Relaxed structures from a DFT study of the etch step (*O)2SiF2 + HF(g) → (*O)SiF3 + *OH (HF breaking the Si-O back bond; once the site has reacted with 1 HF) on α-cristobalite SiO2(101) with 4.9 F per nm²

They can include metastable forms, forms that only their symmetry keeps from distorting, and reference structures, such as a clean host or a free molecule. Many lattices were held, and may come from another functional. Learned potentials proposed many of the starting structures, and made any amorphous part.

A slab (10 F, 10 H, 56 O and 32 Si atoms), relaxed in r2SCAN+rVV10 with the first 40 atoms held:
108
Lattice="12.8567 0 0 -2.0524 12.6918 0 0 0 22.5" pbc="T T F"
H 7.08 2.814 6
H 3.353 5.987 6
H -0.375 9.16 6
H 8.755 12.333 6
H 1.73 0.184 6.474
H 10.859 3.357 6.474
H 7.132 6.53 6.474
H 3.405 9.703 6.474
O 5.86 1.102 7.332
O 2.133 4.275 7.332
O 11.262 7.448 7.332
O 7.535 10.621 7.332
Si 6.589 2.542 7.355
Si 2.862 5.715 7.355
Si -0.866 8.888 7.355
Si 8.264 12.061 7.355
Si 2.254 0.295 7.843
O 9.267 0.518 7.774
Si 11.383 3.467 7.843
O 5.539 3.691 7.774
Si 7.656 6.64 7.843
O 1.812 6.864 7.774
Si 3.929 9.813 7.843
O 10.941 10.037 7.774
O 0 2.816 7.898
O 9.129 5.989 7.898
O 5.402 9.162 7.898
O 1.675 12.335 7.898
Si 5.232 0.017 8.345
O 2.383 1.84 8.29
Si 1.505 3.19 8.345
O 11.512 5.013 8.29
Si 10.634 6.363 8.345
O 7.785 8.186 8.29
Si 6.907 9.536 8.345
O 4.058 11.358 8.29
O 7.806 2.577 8.414
O 4.078 5.75 8.414
O 0.351 8.923 8.414
O 9.481 12.096 8.414
Si 9.101 1.718 8.845
Si 5.377 4.892 8.848
Si 1.65 8.067 8.844
Si 10.78 11.238 8.845
O 10.408 2.671 8.868
O 6.683 5.844 8.867
O 2.954 9.02 8.868
O -0.772 12.194 8.867
O 5.267 0.647 9.832
O 1.535 3.816 9.835
O 10.66 6.994 9.834
O 6.935 10.172 9.829
O 8.882 1.126 10.333
O 5.178 4.299 10.337
O 1.449 7.48 10.333
O 10.593 10.644 10.33
Si 4.745 0.392 11.33
O 0.248 2.08 11.306
Si 0.976 3.521 11.321
O 9.361 5.284 11.316
Si 10.111 6.719 11.328
O 5.819 8.263 11.256
Si 6.391 9.785 11.296
O 2.08 11.596 11.424
O 3.589 1.463 11.695
O -0.073 4.672 11.737
O 5.176 10.795 11.666
O 10.991 0.604 11.844
Si 9.534 1.283 11.798
Si 5.784 4.373 11.835
O 3.564 6.952 11.834
Si 2.083 7.598 11.815
O 9.062 7.863 11.755
O -0.142 10.173 11.847
Si -1.64 10.786 11.817
O 7.268 3.734 11.872
O 9.68 2.835 12.218
Si 12.491 0.973 12.308
Si 8.766 4.157 12.298
Si 5.08 7.267 12.281
O 2.233 9.144 12.277
Si 1.353 10.492 12.343
O -1.521 12.336 12.257
O 5.96 0.63 12.359
O 2.191 3.561 12.385
O 5.906 5.896 12.354
O 11.344 6.749 12.372
O 7.606 9.932 12.353
H 4.59 10.488 12.368
Si 3.468 2.663 12.774
O 4.809 3.548 12.809
Si -0.217 5.889 12.79
O 1.108 6.805 12.819
Si 8.912 9.093 12.802
O 10.262 9.965 12.812
O 8.601 0.489 12.867
Si 7.099 0.496 13.462
F 5.066 7.968 13.695
F 12.504 1.575 13.759
F 8.782 4.714 13.767
F 1.342 11.022 13.825
H 7.789 12.05 13.895
F 3.263 2.055 14.204
F -0.427 5.319 14.234
F 8.684 8.52 14.242
F 4.858 11.861 14.283
F 8.543 11.773 14.366
F 6.974 1.706 14.453

A slab (10 F, 10 H, 56 O and 32 Si atoms), relaxed in r2SCAN+rVV10 with the first 40 atoms held:
108
Lattice="12.8567 0 0 -2.0524 12.6918 0 0 0 22.5" pbc="T T F"
H 7.08 2.814 6
H 3.353 5.987 6
H -0.375 9.16 6
H 8.755 12.333 6
H 1.73 0.184 6.474
H 10.859 3.357 6.474
H 7.132 6.53 6.474
H 3.405 9.703 6.474
O 5.86 1.102 7.332
O 2.133 4.275 7.332
O 11.262 7.448 7.332
O 7.535 10.621 7.332
Si 6.589 2.542 7.355
Si 2.862 5.715 7.355
Si -0.866 8.888 7.355
Si 8.264 12.061 7.355
Si 2.254 0.295 7.843
O 9.267 0.518 7.774
Si 11.383 3.467 7.843
O 5.539 3.691 7.774
Si 7.656 6.64 7.843
O 1.812 6.864 7.774
Si 3.929 9.813 7.843
O 10.941 10.037 7.774
O 0 2.816 7.898
O 9.129 5.989 7.898
O 5.402 9.162 7.898
O 1.675 12.335 7.898
Si 5.232 0.017 8.345
O 2.383 1.84 8.29
Si 1.505 3.19 8.345
O 11.512 5.013 8.29
Si 10.634 6.363 8.345
O 7.785 8.186 8.29
Si 6.907 9.536 8.345
O 4.058 11.358 8.29
O 7.806 2.577 8.414
O 4.078 5.75 8.414
O 0.351 8.923 8.414
O 9.481 12.096 8.414
Si 9.101 1.716 8.847
Si 1.651 8.065 8.843
Si 10.78 11.239 8.844
O 10.407 2.675 8.867
Si 5.376 4.89 8.851
O 6.683 5.842 8.868
O 2.954 9.021 8.868
O -0.774 12.196 8.868
O 5.261 0.636 9.848
O 1.527 3.885 9.798
O 10.652 6.978 9.841
O 6.938 10.161 9.832
O 8.894 1.115 10.326
O 5.177 4.301 10.344
O 1.456 7.465 10.328
O 10.602 10.634 10.33
O 5.897 8.22 11.245
Si 4.675 0.391 11.329
Si 1.059 3.621 11.312
Si 6.388 9.767 11.294
O 0.469 2.126 11.377
O 9.46 5.247 11.406
Si 10.148 6.707 11.351
O 1.929 11.626 11.355
O 11.163 0.665 11.59
O 3.56 1.516 11.682
O 5.165 10.742 11.67
Si 9.643 1.204 11.754
O 7.321 3.752 11.804
Si 5.831 4.358 11.826
O -0.049 4.701 11.759
O 3.598 6.976 11.809
Si 2.115 7.612 11.798
O 9.089 7.858 11.769
Si -1.631 10.782 11.814
O -0.173 10.09 11.894
Si 12.598 0.986 12.239
O 9.686 2.743 12.249
O 2.246 9.162 12.228
O -1.433 12.331 12.227
O 2.341 3.782 12.279
Si 8.81 4.087 12.32
Si 5.112 7.26 12.274
Si 1.334 10.48 12.314
O 5.85 0.522 12.439
O 5.909 5.873 12.375
O 11.398 6.808 12.371
O 7.599 9.951 12.372
H 5.004 10.922 12.604
Si 3.484 2.746 12.733
O 8.894 0.286 12.849
O 4.914 3.479 12.823
Si -0.178 5.931 12.802
O 1.159 6.825 12.83
Si 8.912 9.093 12.794
O 10.208 10.047 12.826
H 7.152 12.068 12.941
F 12.441 1.489 13.722
F 5.107 7.964 13.686
F 8.775 4.604 13.805
F 1.374 11.02 13.794
Si 6.291 0.516 13.977
F 3.096 2.212 14.154
F -0.404 5.37 14.248
F 8.69 8.544 14.246
F 7.19 1.741 14.337
F 4.929 11.822 14.303
F 5.047 0.575 14.923

A slab (10 F, 10 H, 56 O and 32 Si atoms), relaxed in r2SCAN+rVV10 with the first 40 atoms held:
108
Lattice="12.8567 0 0 -2.0524 12.6918 0 0 0 22.5" pbc="T T F"
H 7.08 2.814 6
H 3.353 5.987 6
H -0.375 9.16 6
H 8.755 12.333 6
H 1.73 0.184 6.474
H 10.859 3.357 6.474
H 7.132 6.53 6.474
H 3.405 9.703 6.474
O 5.86 1.102 7.332
O 2.133 4.275 7.332
O 11.262 7.448 7.332
O 7.535 10.621 7.332
Si 6.589 2.542 7.355
Si 2.862 5.715 7.355
Si -0.866 8.888 7.355
Si 8.264 12.061 7.355
Si 2.254 0.295 7.843
O 9.267 0.518 7.774
Si 11.383 3.467 7.843
O 5.539 3.691 7.774
Si 7.656 6.64 7.843
O 1.812 6.864 7.774
Si 3.929 9.813 7.843
O 10.941 10.037 7.774
O 0 2.816 7.898
O 9.129 5.989 7.898
O 5.402 9.162 7.898
O 1.675 12.335 7.898
Si 5.232 0.017 8.345
O 2.383 1.84 8.29
Si 1.505 3.19 8.345
O 11.512 5.013 8.29
Si 10.634 6.363 8.345
O 7.785 8.186 8.29
Si 6.907 9.536 8.345
O 4.058 11.358 8.29
O 7.806 2.577 8.414
O 4.078 5.75 8.414
O 0.351 8.923 8.414
O 9.481 12.096 8.414
Si 9.101 1.717 8.846
Si 5.377 4.891 8.847
Si 1.65 8.066 8.845
Si 10.78 11.239 8.845
O 10.408 2.67 8.867
O 6.681 5.845 8.868
O 2.955 9.024 8.873
O -0.771 12.193 8.866
O 5.262 0.643 9.835
O 1.536 3.823 9.832
O 10.653 6.995 9.834
O 6.943 10.159 9.831
O 8.879 1.126 10.332
O 5.173 4.292 10.331
O 1.455 7.476 10.333
O 10.597 10.648 10.331
Si 4.762 0.417 11.347
O 0.251 2.099 11.313
Si 0.977 3.541 11.32
O 9.353 5.294 11.327
Si 10.096 6.732 11.328
O 5.752 8.317 11.283
Si 6.373 9.818 11.304
O 2.126 11.607 11.47
O 3.598 1.48 11.707
O -0.067 4.699 11.727
O 9.051 7.884 11.746
O 5.19 10.859 11.693
O 10.998 0.614 11.825
Si 9.536 1.281 11.795
Si 5.786 4.387 11.826
Si 2.08 7.604 11.819
O -0.131 10.197 11.841
H 4.306 10.481 11.762
Si -1.636 10.8 11.816
O 7.265 3.74 11.865
O 3.552 6.943 11.863
O 9.673 2.834 12.217
Si 12.491 0.986 12.305
Si 8.761 4.158 12.301
O 5.921 5.918 12.313
Si 5.068 7.275 12.304
O 2.247 9.159 12.25
O 7.599 9.966 12.344
O -1.516 12.35 12.252
O 5.982 0.671 12.36
O 2.194 3.583 12.382
O 11.328 6.763 12.373
Si 1.359 10.502 12.36
Si 3.471 2.689 12.779
O 4.806 3.581 12.812
Si -0.229 5.908 12.787
O 1.085 6.842 12.826
Si 8.902 9.119 12.791
O 10.262 9.978 12.806
O 8.617 0.47 12.862
Si 7.118 0.526 13.471
F 5.072 7.914 13.742
F 12.494 1.58 13.758
F 8.776 4.707 13.773
F 1.327 10.997 13.851
H 7.782 12.062 13.886
F 3.262 2.087 14.212
F -0.438 5.326 14.226
F 8.668 8.546 14.23
F 8.545 11.79 14.347
F 7.037 1.791 14.4
F 4.849 11.949 14.361

A slab (10 F, 10 H, 56 O and 32 Si atoms), relaxed in r2SCAN+rVV10 with the first 40 atoms held:
108
Lattice="12.8567 0 0 -2.0524 12.6918 0 0 0 22.5" pbc="T T F"
H 7.08 2.814 6
H 3.353 5.987 6
H -0.375 9.16 6
H 8.755 12.333 6
H 1.73 0.184 6.474
H 10.859 3.357 6.474
H 7.132 6.53 6.474
H 3.405 9.703 6.474
O 5.86 1.102 7.332
O 2.133 4.275 7.332
O 11.262 7.448 7.332
O 7.535 10.621 7.332
Si 6.589 2.542 7.355
Si 2.862 5.715 7.355
Si -0.866 8.888 7.355
Si 8.264 12.061 7.355
Si 2.254 0.295 7.843
O 9.267 0.518 7.774
Si 11.383 3.467 7.843
O 5.539 3.691 7.774
Si 7.656 6.64 7.843
O 1.812 6.864 7.774
Si 3.929 9.813 7.843
O 10.941 10.037 7.774
O 0 2.816 7.898
O 9.129 5.989 7.898
O 5.402 9.162 7.898
O 1.675 12.335 7.898
Si 5.232 0.017 8.345
O 2.383 1.84 8.29
Si 1.505 3.19 8.345
O 11.512 5.013 8.29
Si 10.634 6.363 8.345
O 7.785 8.186 8.29
Si 6.907 9.536 8.345
O 4.058 11.358 8.29
O 7.806 2.577 8.414
O 4.078 5.75 8.414
O 0.351 8.923 8.414
O 9.481 12.096 8.414
Si 9.104 1.717 8.846
Si 5.378 4.892 8.847
Si 1.65 8.066 8.844
Si 10.778 11.239 8.843
O 10.408 2.674 8.865
O 6.683 5.844 8.867
O 2.955 9.02 8.868
O -0.772 12.192 8.868
O 5.252 0.628 9.845
O 1.534 3.832 9.827
O 10.673 6.996 9.832
O 6.924 10.18 9.827
O 8.905 1.119 10.329
O 5.185 4.3 10.339
O 1.45 7.472 10.33
O 10.573 10.644 10.327
O 5.85 8.258 11.24
O 0.23 2.103 11.285
Si 0.957 3.544 11.302
O 9.345 5.322 11.329
Si 10.122 6.74 11.325
Si 6.389 9.795 11.299
Si 4.738 0.389 11.354
O 2.042 11.61 11.467
O 3.579 1.475 11.706
O -0.096 4.688 11.718
O 9.095 7.91 11.733
O 5.165 10.778 11.685
Si 9.529 1.296 11.807
Si 5.796 4.386 11.836
O 3.574 6.969 11.826
Si 2.087 7.6 11.811
O -0.168 10.159 11.828
Si -1.648 10.806 11.805
O 10.985 0.602 11.887
O 7.276 3.743 11.887
O 9.718 2.865 12.168
O -1.501 12.361 12.219
Si 12.494 0.989 12.287
Si 8.782 4.165 12.295
Si 5.091 7.284 12.27
O 2.204 9.139 12.279
O 5.934 0.649 12.394
O 2.177 3.592 12.364
O 5.909 5.906 12.357
O 11.349 6.771 12.377
O 7.595 9.94 12.368
Si 1.321 10.481 12.357
H 4.854 10.688 12.596
Si 3.457 2.702 12.741
O 4.804 3.567 12.809
Si -0.218 5.897 12.784
O 1.122 6.788 12.815
Si 8.913 9.117 12.791
O 10.225 10.051 12.833
O 8.554 0.586 12.86
Si 7.085 0.531 13.499
F 12.549 1.571 13.749
F 5.084 7.985 13.684
F 8.813 4.694 13.775
F 1.241 10.969 13.848
F 3.206 2.138 14.205
F -0.431 5.313 14.223
F 8.709 8.533 14.233
F 4.927 11.837 14.241
F 6.966 1.723 14.509
H 4.102 0.904 15.114
F 4.749 0.248 15.235

A slab (10 F, 10 H, 56 O and 32 Si atoms), relaxed in r2SCAN+rVV10 with the first 40 atoms held:
108
Lattice="12.8567 0 0 -2.0524 12.6918 0 0 0 22.5" pbc="T T F"
H 7.08 2.814 6
H 3.353 5.987 6
H -0.375 9.16 6
H 8.755 12.333 6
H 1.73 0.184 6.474
H 10.859 3.357 6.474
H 7.132 6.53 6.474
H 3.405 9.703 6.474
O 5.86 1.102 7.332
O 2.133 4.275 7.332
O 11.262 7.448 7.332
O 7.535 10.621 7.332
Si 6.589 2.542 7.355
Si 2.862 5.715 7.355
Si -0.866 8.888 7.355
Si 8.264 12.061 7.355
Si 2.254 0.295 7.843
O 9.267 0.518 7.774
Si 11.383 3.467 7.843
O 5.539 3.691 7.774
Si 7.656 6.64 7.843
O 1.812 6.864 7.774
Si 3.929 9.813 7.843
O 10.941 10.037 7.774
O 0 2.816 7.898
O 9.129 5.989 7.898
O 5.402 9.162 7.898
O 1.675 12.335 7.898
Si 5.232 0.017 8.345
O 2.383 1.84 8.29
Si 1.505 3.19 8.345
O 11.512 5.013 8.29
Si 10.634 6.363 8.345
O 7.785 8.186 8.29
Si 6.907 9.536 8.345
O 4.058 11.358 8.29
O 7.806 2.577 8.414
O 4.078 5.75 8.414
O 0.351 8.923 8.414
O 9.481 12.096 8.414
Si 9.101 1.718 8.845
Si 5.378 4.892 8.848
Si 1.65 8.067 8.844
Si 10.78 11.238 8.846
O 10.408 2.671 8.868
O 6.683 5.844 8.867
O 2.955 9.02 8.868
O -0.772 12.194 8.867
O 5.27 0.65 9.831
O 1.537 3.816 9.835
O 10.662 6.993 9.834
O 6.926 10.177 9.828
O 8.883 1.126 10.332
O 5.181 4.299 10.337
O 1.447 7.479 10.332
O 10.593 10.646 10.332
O 5.844 8.247 11.246
Si 4.747 0.384 11.327
O 0.252 2.074 11.299
Si 0.978 3.515 11.32
O 9.368 5.281 11.317
Si 10.118 6.716 11.329
Si 6.398 9.775 11.298
O 2.084 11.588 11.409
O 3.588 1.452 11.696
O -0.074 4.662 11.74
O 5.179 10.77 11.692
O 10.992 0.599 11.842
Si 9.537 1.281 11.796
Si 5.786 4.369 11.837
O 3.571 6.954 11.818
Si 2.087 7.594 11.812
O 9.07 7.858 11.761
O -0.138 10.174 11.845
Si -1.636 10.786 11.819
O 7.272 3.734 11.874
O 9.684 2.832 12.218
Si 12.492 0.971 12.305
Si 8.772 4.155 12.299
Si 5.086 7.265 12.271
O 2.228 9.136 12.283
Si 1.359 10.491 12.338
O -1.519 12.334 12.262
O 5.961 0.625 12.357
O 2.194 3.553 12.384
O 5.902 5.889 12.363
O 11.353 6.745 12.37
O 7.616 9.926 12.351
H 4.689 10.513 12.482
Si 3.47 2.654 12.773
O 4.812 3.536 12.806
Si -0.21 5.882 12.79
O 1.12 6.789 12.816
Si 8.92 9.089 12.806
O 10.269 9.963 12.815
O 8.602 0.489 12.867
Si 7.1 0.501 13.461
F 5.066 7.977 13.68
F 12.502 1.58 13.753
F 8.792 4.71 13.769
F 1.352 11.034 13.815
H 7.79 12.057 13.888
F 3.265 2.049 14.206
F -0.424 5.316 14.235
F 8.69 8.519 14.246
F 4.86 11.864 14.282
F 6.974 1.712 14.449
F 8.521 11.76 14.382

A slab (10 F, 10 H, 56 O and 32 Si atoms), relaxed in r2SCAN+rVV10 with the first 40 atoms held:
108
Lattice="12.8567 0 0 -2.0524 12.6918 0 0 0 22.5" pbc="T T F"
H 7.08 2.814 6
H 3.353 5.987 6
H -0.375 9.16 6
H 8.755 12.333 6
H 1.73 0.184 6.474
H 10.859 3.357 6.474
H 7.132 6.53 6.474
H 3.405 9.703 6.474
O 5.86 1.102 7.332
O 2.133 4.275 7.332
O 11.262 7.448 7.332
O 7.535 10.621 7.332
Si 6.589 2.542 7.355
Si 2.862 5.715 7.355
Si -0.866 8.888 7.355
Si 8.264 12.061 7.355
Si 2.254 0.294 7.843
O 9.266 0.518 7.774
Si 11.383 3.467 7.843
O 5.539 3.691 7.774
Si 7.656 6.64 7.843
O 1.812 6.864 7.774
Si 3.929 9.813 7.843
O 10.942 10.037 7.774
O 0 2.816 7.898
O 9.129 5.989 7.898
O 5.402 9.162 7.898
O 1.675 12.335 7.898
Si 5.232 0.017 8.345
O 2.383 1.84 8.29
Si 1.505 3.19 8.345
O 11.512 5.013 8.29
Si 10.634 6.363 8.345
O 7.785 8.186 8.29
Si 6.907 9.536 8.345
O 4.058 11.358 8.29
O 7.806 2.577 8.414
O 4.078 5.75 8.414
O 0.351 8.923 8.414
O 9.48 12.096 8.414
Si 9.099 1.716 8.845
Si 5.377 4.893 8.846
Si 1.651 8.065 8.844
Si 10.78 11.238 8.847
O 10.408 2.669 8.871
O 6.683 5.843 8.868
O 2.954 9.019 8.867
O -0.776 12.197 8.867
O 5.266 0.645 9.837
O 1.544 3.848 9.822
O 10.659 7.001 9.832
O 6.95 10.168 9.829
O 8.876 1.114 10.332
O 5.175 4.294 10.33
O 1.448 7.462 10.326
O 10.597 10.642 10.335
O 1.779 11.643 11.232
Si 4.605 0.373 11.282
O 0.309 2.149 11.344
Si 1.006 3.603 11.321
O 9.355 5.328 11.345
Si 10.102 6.763 11.327
O 5.734 8.336 11.254
Si 6.322 9.849 11.288
O 3.539 1.548 11.621
O 5.081 10.797 11.65
O -0.059 4.745 11.72
O 9.068 7.936 11.724
O 11.053 0.645 11.751
Si 9.578 1.292 11.771
Si 5.795 4.406 11.821
Si 2.066 7.64 11.811
Si -1.685 10.809 11.838
H 5.137 11.747 11.817
O 7.278 3.771 11.865
O 3.535 6.978 11.885
O -0.239 10.103 11.98
O 9.696 2.848 12.187
O 2.196 9.201 12.198
O -1.481 12.368 12.221
Si 12.532 1.007 12.274
Si 8.777 4.168 12.296
O 5.901 5.941 12.3
Si 5.058 7.31 12.291
Si 1.288 10.519 12.277
O 5.807 0.414 12.373
O 2.226 3.674 12.379
O 11.324 6.799 12.382
O 7.523 9.965 12.373
Si 3.476 2.721 12.734
O 4.835 3.572 12.811
Si -0.227 5.949 12.788
O 1.079 6.884 12.837
Si 8.843 9.139 12.784
O 10.128 10.109 12.841
O 8.697 0.469 12.852
H 5.649 0.078 13.263
F 5.105 7.938 13.735
F 1.435 11.142 13.722
F 12.46 1.532 13.758
F 8.805 4.678 13.784
F 3.256 2.067 14.147
F -0.44 5.349 14.222
F 8.641 8.534 14.217
Si 8.605 0.118 14.41
F 5.155 12.146 14.681
F 7.682 11.819 14.843
F 8.711 1.418 15.273
